Relaxed structures from a DFT study of these cases:
- Si in place of one Al atom in the top plane of the Al/Rh-terminated RhAl(110) surface
- Si in place of one Al atom 2.2 Å below the Al/Rh-terminated RhAl(110) surface
- Si in place of one Al atom 4.3 Å below the Al/Rh-terminated RhAl(110) surface

They can include metastable forms, forms that only their symmetry keeps from distorting, and reference structures, such as a clean host or a free molecule. Many lattices were held, and may come from another functional. Learned potentials proposed many of the starting structures, and made any amorphous part.

A slab (35 Al, 36 Rh and 1 Si atoms), relaxed in rev-vdW-DF2 with the first 24 atoms held:
72
Lattice="8.9631 0 0 -2.9877 8.4505 0 0 0 24.1" pbc="T T F"
Rh 4.482 0 5.5
Al 1.992 0.704 5.5
Rh -0.498 1.408 5.5
Al 5.975 2.113 5.5
Rh 3.486 2.817 5.5
Al 0.996 3.521 5.5
Rh -1.494 4.225 5.5
Al 4.979 4.929 5.5
Rh 2.49 5.634 5.5
Al 0 6.338 5.5
Rh -2.49 7.042 5.5
Al 3.984 7.746 5.5
Al 0 0 7.613
Rh 6.473 0.704 7.613
Al 3.984 1.408 7.613
Rh 1.494 2.113 7.613
Al -0.996 2.817 7.613
Rh 5.477 3.521 7.613
Al 2.988 4.225 7.613
Rh 0.498 4.929 7.613
Al -1.992 5.634 7.613
Rh 4.482 6.338 7.613
Al 1.992 7.042 7.613
Rh -0.498 7.746 7.613
Rh 4.482 0 9.719
Al 1.991 0.704 9.712
Rh -0.498 1.408 9.721
Al 5.976 2.113 9.712
Rh 3.486 2.817 9.719
Al 0.994 3.523 9.712
Rh -1.494 4.226 9.722
Al 4.98 4.932 9.712
Rh 2.49 5.634 9.721
Al 0 6.336 9.713
Rh -2.49 7.042 9.722
Al 3.985 7.745 9.712
Al 8.962 -0.001 11.843
Rh 6.475 0.702 11.818
Al 3.984 1.408 11.831
Rh 1.493 2.115 11.818
Al -0.994 2.818 11.843
Rh 5.477 3.524 11.817
Al 2.987 4.227 11.836
Rh 0.496 4.929 11.826
Al -1.992 5.634 11.846
Rh 4.483 6.338 11.826
Al 1.993 7.04 11.836
Rh -0.497 7.744 11.817
Rh 4.476 0.011 13.898
Al 1.98 0.7 13.942
Rh -0.498 1.408 13.914
Al 5.987 2.117 13.942
Rh 3.491 2.806 13.898
Rh 7.467 4.226 13.911
Rh 2.49 5.634 13.895
Rh -2.488 7.042 13.911
Al 0.999 3.517 13.981
Al 4.979 4.924 13.982
Al 0 6.343 13.982
Al 3.981 7.751 13.981
Rh 6.408 0.724 15.96
Rh 1.56 2.092 15.96
Rh 5.444 3.464 15.961
Rh 0.497 4.926 15.97
Rh 4.483 6.341 15.969
Rh -0.464 7.803 15.961
Si 3.984 1.409 16.065
Al 8.957 0.013 16.168
Al -0.989 2.804 16.168
Al 2.986 4.237 16.155
Al -1.992 5.634 16.158
Al 1.993 7.03 16.156

A slab (35 Al, 36 Rh and 1 Si atoms), relaxed in rev-vdW-DF2 with the first 24 atoms held:
72
Lattice="8.9631 0 0 -2.9877 8.4505 0 0 0 24.1" pbc="T T F"
Rh 4.482 0 5.5
Al 1.992 0.704 5.5
Rh -0.498 1.408 5.5
Al 5.975 2.113 5.5
Rh 3.486 2.817 5.5
Al 0.996 3.521 5.5
Rh -1.494 4.225 5.5
Al 4.979 4.929 5.5
Rh 2.49 5.634 5.5
Al 0 6.338 5.5
Rh -2.49 7.042 5.5
Al 3.984 7.746 5.5
Al 0 0 7.613
Rh 6.473 0.704 7.613
Al 3.984 1.408 7.613
Rh 1.494 2.113 7.613
Al -0.996 2.817 7.613
Rh 5.477 3.521 7.613
Al 2.988 4.225 7.613
Rh 0.498 4.929 7.613
Al -1.992 5.634 7.613
Rh 4.482 6.338 7.613
Al 1.992 7.042 7.613
Rh -0.498 7.746 7.613
Rh 4.478 0 9.721
Al 1.993 0.701 9.715
Rh -0.497 1.409 9.721
Al 5.975 2.113 9.712
Rh 3.485 2.816 9.721
Al 0.995 3.524 9.715
Rh -1.49 4.225 9.721
Al 4.978 4.928 9.709
Rh 2.487 5.631 9.722
Al 0 6.338 9.712
Rh -2.487 7.044 9.722
Al 3.985 7.748 9.71
Rh 6.474 0.706 11.819
Al 3.984 1.405 11.841
Rh 1.494 2.113 11.813
Al -0.996 2.82 11.841
Rh 5.477 3.519 11.819
Al 2.986 4.227 11.84
Rh 0.488 4.953 11.848
Al 6.954 5.627 11.817
Rh 4.482 6.338 11.819
Al 2.009 7.049 11.817
Rh -0.488 7.723 11.848
Al -2.985 8.448 11.84
Rh 8.464 1.408 13.893
Rh 3.487 2.817 13.893
Rh -1.477 4.259 13.885
Rh 2.452 5.648 13.883
Rh -2.451 7.027 13.883
Rh 1.477 8.417 13.885
Al 1.984 0.729 13.965
Al 5.976 2.113 13.968
Al 1.004 3.497 13.965
Al 4.976 4.933 13.966
Si 0 6.338 13.982
Al 3.988 7.742 13.967
Rh 0.484 4.967 15.903
Rh 4.482 6.338 15.948
Rh -0.483 7.709 15.903
Rh 6.476 0.704 15.951
Rh 1.494 2.113 15.965
Rh 5.475 3.522 15.951
Al 3.985 1.396 16.148
Al -0.997 2.829 16.148
Al 2.981 4.236 16.151
Al 6.944 5.625 16.207
Al 2.019 7.051 16.207
Al -2.981 8.439 16.151

A slab (35 Al, 36 Rh and 1 Si atoms), relaxed in rev-vdW-DF2 with the first 24 atoms held:
72
Lattice="8.9631 0 0 -2.9877 8.4505 0 0 0 24.1" pbc="T T F"
Rh 4.482 0 5.5
Al 1.992 0.704 5.5
Rh -0.498 1.408 5.5
Al 5.975 2.113 5.5
Rh 3.486 2.817 5.5
Al 0.996 3.521 5.5
Rh -1.494 4.225 5.5
Al 4.979 4.929 5.5
Rh 2.49 5.634 5.5
Al 0 6.338 5.5
Rh -2.49 7.042 5.5
Al 3.984 7.746 5.5
Al 0 0 7.613
Rh 6.473 0.704 7.613
Al 3.984 1.408 7.613
Rh 1.494 2.113 7.613
Al -0.996 2.817 7.613
Rh 5.477 3.521 7.613
Al 2.988 4.225 7.613
Rh 0.498 4.929 7.613
Al -1.992 5.634 7.613
Rh 4.482 6.338 7.613
Al 1.992 7.042 7.613
Rh -0.498 7.746 7.613
Rh 4.481 0 9.713
Al 1.992 0.707 9.71
Rh -0.497 1.407 9.723
Al 5.973 2.114 9.71
Al 0.979 3.514 9.69
Rh -1.494 4.225 9.727
Al 4.997 4.936 9.69
Al 0.002 6.336 9.71
Rh -2.49 7.044 9.723
Al 3.983 7.743 9.71
Rh 3.477 2.842 9.754
Rh 2.499 5.608 9.754
Al 0 0 11.837
Rh 6.475 0.705 11.813
Al 3.992 1.384 11.835
Rh 1.515 2.147 11.81
Al 7.964 2.818 11.836
Rh 5.438 3.534 11.81
Si 2.988 4.225 11.842
Rh 0.537 4.916 11.81
Al -1.989 5.632 11.836
Rh 4.46 6.303 11.81
Al 1.983 7.066 11.835
Rh -0.501 7.745 11.813
Rh 3.475 2.847 13.84
Rh 2.5 5.603 13.84
Rh 4.481 0 13.894
Rh -0.496 1.407 13.884
Rh -1.494 4.225 13.879
Rh 6.471 7.044 13.884
Al 1.993 0.708 13.966
Al 5.972 2.114 13.965
Al 0.974 3.512 13.986
Al 5.001 4.938 13.986
Al 0.002 6.336 13.965
Al 3.982 7.742 13.966
Rh 6.474 0.705 15.953
Rh 1.502 2.112 15.955
Rh 5.472 3.515 15.952
Rh 0.503 4.935 15.952
Rh 4.473 6.338 15.955
Rh -0.499 7.745 15.953
Al 0 0 16.155
Al 3.983 1.408 16.159
Al -0.996 2.818 16.161
Al 2.987 4.225 16.158
Al 6.971 5.632 16.161
Al 1.991 7.042 16.159
